Relaxed crystal structures

Na8As2S (C2/m), relaxed in r2SCAN+rVV10:
{"group": "C2/m", "cell": {"a": 17.015, "b": 4.885, "c": 6.697, "beta": 112.54}, "sites": [["Na", "4i", 0.1006, 0, 0.4282], ["Na", "4i", 0.1616, 0, 0.9464], ["Na", "4i", 0.2845, 0, 0.7015], ["Na", "4i", 0.4866, 0, 0.2291], ["As", "4i", 0.3335, 0, 0.326], ["S", "2a", 0, 0, 0]]}

Na2SiAs2 (Ibam), relaxed in r2SCAN+rVV10:
{"group": "Ibam", "cell": {"a": 6.42, "b": 11.761, "c": 6.221}, "sites": [["Na", "8j", 0.1555, 0.3601, 0], ["Si", "4a", 0, 0, 0.25], ["As", "8j", 0.1903, 0.1104, 0]]}

Na2PtAs2 (Cmcm), relaxed in r2SCAN+rVV10:
{"group": "Cmcm", "cell": {"a": 9.438, "b": 6.663, "c": 6.831}, "sites": [["Na", "8g", 0.2103, 0.5784, 0.25], ["Pt", "4c", 0, 0.9399, 0.25], ["As", "8f", 0, 0.2628, 0.0459]]}

NaMoAs (P63/m), relaxed in r2SCAN+rVV10:
{"group": "P6_3/m", "cell": {"a": 10.368, "c": 4.493}, "sites": [["Na", "6h", 0.4799, 0.1069, 0.75], ["Mo", "6h", 0.1596, 0.1334, 0.25], ["As", "6h", 0.2682, -0.0507, 0.25]]}

NaMoAs (P21/m), relaxed in r2SCAN+rVV10:
{"group": "P2_1/m", "cell": {"a": 9.742, "b": 4.474, "c": 9.208, "beta": 112.93}, "sites": [["Na", "2e", 0.5176, 0.25, 0.1335], ["Na", "2e", 0.8424, 0.25, 0.4223], ["Na", "2e", 0.6098, 0.75, 0.5258], ["Mo", "2e", 0.1646, 0.25, 0.1058], ["Mo", "2e", 0.8742, 0.25, 0.0689], ["Mo", "2e", 0.9526, 0.25, 0.8174], ["As", "2e", 0.3379, 0.75, 0.2283], ["As", "2e", 0.7622, 0.75, 0.1486], ["As", "2e", 0.9107, 0.75, 0.6507]]}

NaMoAs (R-3), relaxed in r2SCAN+rVV10:
{"group": "R-3", "cell": {"a": 17.076, "c": 4.507}, "sites": [["Na", "18f", 0.3081, 0.2193, 0.402], ["Mo", "18f", 0.0817, 0.0979, 0.2512], ["As", "18f", 0.1921, 0.0299, 0.2424]]}

Na4Mo3As3H (P21/m), no spin, relaxed in r2SCAN+rVV10:
{"group": "P2_1/m", "cell": {"a": 9.797, "b": 4.476, "c": 9.725, "beta": 102.14}, "sites": [["Na", "2e", 0.6412, 0.25, 0.4164], ["Na", "2e", 0.8888, 0.75, 0.4474], ["Na", "2e", 0.656, 0.75, 0.6343], ["Na", "2e", 0.5414, 0.75, 0.1521], ["Mo", "2e", 0.1631, 0.75, 0.049], ["Mo", "2e", 0.9076, 0.75, 0.1145], ["Mo", "2e", 0.933, 0.75, 0.8458], ["As", "2e", 0.3195, 0.25, 0.0836], ["As", "2e", 0.817, 0.25, 0.2195], ["As", "2e", 0.8612, 0.25, 0.6808], ["H", "2e", 0.5631, 0.75, 0.4092]]}

Na4Mo3As3H (P63/m), relaxed in r2SCAN+rVV10:
{"group": "P6_3/m", "cell": {"a": 10.434, "c": 4.534}, "sites": [["Na", "6h", 0.4824, 0.3684, 0.75], ["Na", "2d", "2/3", "1/3", 0.25], ["Mo", "6h", 0.0954, 0.1686, 0.25], ["As", "6h", 0.3399, 0.1493, 0.25], ["H", "2c", "1/3", "2/3", 0.25]]}

Na3Mo3Sb2As (P21/m), no spin, relaxed in r2SCAN+rVV10:
{"group": "P2_1/m", "cell": {"a": 10.208, "b": 4.572, "c": 9.287, "beta": 111.03}, "sites": [["Na", "2e", 0.5203, 0.25, 0.1386], ["Na", "2e", 0.8563, 0.25, 0.4381], ["Na", "2e", 0.6245, 0.75, 0.5134], ["Mo", "2e", 0.1556, 0.25, 0.0996], ["Mo", "2e", 0.8845, 0.25, 0.0706], ["Mo", "2e", 0.9568, 0.25, 0.8225], ["Sb", "2e", 0.338, 0.75, 0.23], ["Sb", "2e", 0.7579, 0.75, 0.1647], ["As", "2e", 0.9151, 0.75, 0.6584]]}

Na3Mo3Sb2As (P21/m), relaxed in HSEsol:
{"group": "P2_1/m", "cell": {"a": 10.204, "b": 4.537, "c": 9.326, "beta": 111.76}, "sites": [["Na", "2e", 0.5234, 0.25, 0.1395], ["Na", "2e", 0.8608, 0.25, 0.4393], ["Na", "2e", 0.6228, 0.75, 0.5161], ["Mo", "2e", 0.1547, 0.25, 0.0999], ["Mo", "2e", 0.887, 0.25, 0.0696], ["Mo", "2e", 0.9554, 0.25, 0.8245], ["Sb", "2e", 0.3364, 0.75, 0.2261], ["Sb", "2e", 0.7625, 0.75, 0.16], ["As", "2e", 0.9131, 0.75, 0.6605]]}

Na3Mo3Sb2As (P21/m), no spin, relaxed in r2SCAN+rVV10:
{"group": "P2_1/m", "cell": {"a": 9.911, "b": 4.566, "c": 9.713, "beta": 111.49}, "sites": [["Na", "2e", 0.5316, 0.25, 0.1151], ["Na", "2e", 0.8204, 0.25, 0.4088], ["Na", "2e", 0.598, 0.75, 0.5541], ["Mo", "2e", 0.1598, 0.25, 0.0971], ["Mo", "2e", 0.8805, 0.25, 0.0704], ["Mo", "2e", 0.9541, 0.25, 0.8328], ["Sb", "2e", 0.354, 0.75, 0.2164], ["As", "2e", 0.7685, 0.75, 0.1422], ["Sb", "2e", 0.9065, 0.75, 0.6428]]}

Na2TiAs2 (Ibam), relaxed in r2SCAN+rVV10:
{"group": "Ibam", "cell": {"a": 6.718, "b": 11.88, "c": 6.314}, "sites": [["Na", "8j", 0.1477, 0.3501, 0], ["Ti", "4a", 0, 0, 0.25], ["As", "8j", 0.211, 0.1038, 0]]}

Na2TaAs2 (Ibam), relaxed in PBEsol:
{"group": "Ibam", "cell": {"a": 6.806, "b": 12.259, "c": 6.066}, "sites": [["Na", "8j", 0.1542, 0.347, 0], ["Ta", "4a", 0, 0, 0.25], ["As", "8j", 0.2219, 0.1066, 0]]}

Na2TiAs2 (Ibam), relaxed in PBEsol:
{"group": "Ibam", "cell": {"a": 6.713, "b": 11.907, "c": 6.291}, "sites": [["Na", "8j", 0.1505, 0.3493, 0], ["Ti", "4a", 0, 0, 0.25], ["As", "8j", 0.2124, 0.1022, 0]]}

Na9Ti3AlAs8 (C2), relaxed in PBEsol:
{"group": "C2", "cell": {"a": 8.992, "b": 12.737, "c": 12.409, "beta": 133.87}, "sites": [["Na", "4c", 0.8362, 0.345, 0.0492], ["Na", "4c", 0.1629, 0.6391, 0.2019], ["Na", "4c", 0.1934, 0.3196, 0.4493], ["Na", "4c", 0.8086, 0.6646, 0.2516], ["Na", "2b", 0, 0.4875, 0.5], ["Ti", "2b", 0, -0.0068, 0.5], ["Ti", "4c", 0.0059, -0.0084, 0.2436], ["Al", "2a", 0, -0.0091, 0], ["As", "4c", 0.8008, 0.1047, 0.0264], ["As", "4c", 0.2051, 0.8756, 0.2253], ["As", "4c", 0.2076, 0.0959, 0.4785], ["As", "4c", 0.7968, 0.8917, 0.2693]]}

K2Na7Ti3AlAs8 (C2), relaxed in PBEsol:
{"group": "C2", "cell": {"a": 9.109, "b": 13.112, "c": 12.453, "beta": 133.43}, "sites": [["K", "4c", 0.849, 0.347, 0.0575], ["Na", "4c", 0.1703, 0.6493, 0.2073], ["Na", "4c", 0.2187, 0.3281, 0.4724], ["Na", "4c", 0.8072, 0.668, 0.2534], ["Na", "2b", 0, 0.4984, 0.5], ["Ti", "2b", 0, 0.0047, 0.5], ["Ti", "4c", 0.0058, 0.0007, 0.244], ["Al", "2a", 0, -0.0039, 0], ["As", "4c", 0.7929, 0.1024, 0.0199], ["As", "4c", 0.2022, 0.8863, 0.2286], ["As", "4c", 0.1968, 0.1082, 0.4707], ["As", "4c", 0.826, 0.8941, 0.2867]]}

Na9Ti3AlAs8 (P1), relaxed in r2SCAN+rVV10:
{"group": "P1", "cell": {"a": 7.831, "b": 7.748, "c": 12.422, "alpha": 113.51, "beta": 113.67, "gamma": 109.64}, "sites": [["Na", "1a", 0.495, 0.145, 0.025], ["Na", "1a", 0.5401, 0.8494, 0.205], ["Na", "1a", 0.884, 0.5188, 0.5079], ["Na", "1a", 0.138, 0.4906, 0.3037], ["Na", "1a", 0.8238, 0.5078, 0.9571], ["Na", "1a", 0.2066, 0.4875, 0.8097], ["Na", "1a", 0.5021, 0.195, 0.5575], ["Na", "1a", 0.5382, 0.8239, 0.7264], ["Na", "1a", 0.5069, 0.5032, 0.2734], ["Ti", "1a", 0.0203, 0.0038, 0.2535], ["Ti", "1a", 0.0125, 0.0048, 0.5117], ["Ti", "1a", 0.0163, 0.0046, 0.7711], ["Al", "1a", 0.0246, 0.0046, 0.0139], ["As", "1a", 0.7058, 0.9027, 0.0297], ["As", "1a", 0.1154, 0.3272, 0.9946], ["As", "1a", 0.3393, 0.0938, 0.2424], ["As", "1a", 0.9288, 0.6872, 0.7873], ["As", "1a", 0.1327, 0.3175, 0.4904], ["As", "1a", 0.713, 0.9289, 0.5463], ["As", "1a", 0.8889, 0.6857, 0.2727], ["As", "1a", 0.3153, 0.0866, 0.7339]]}
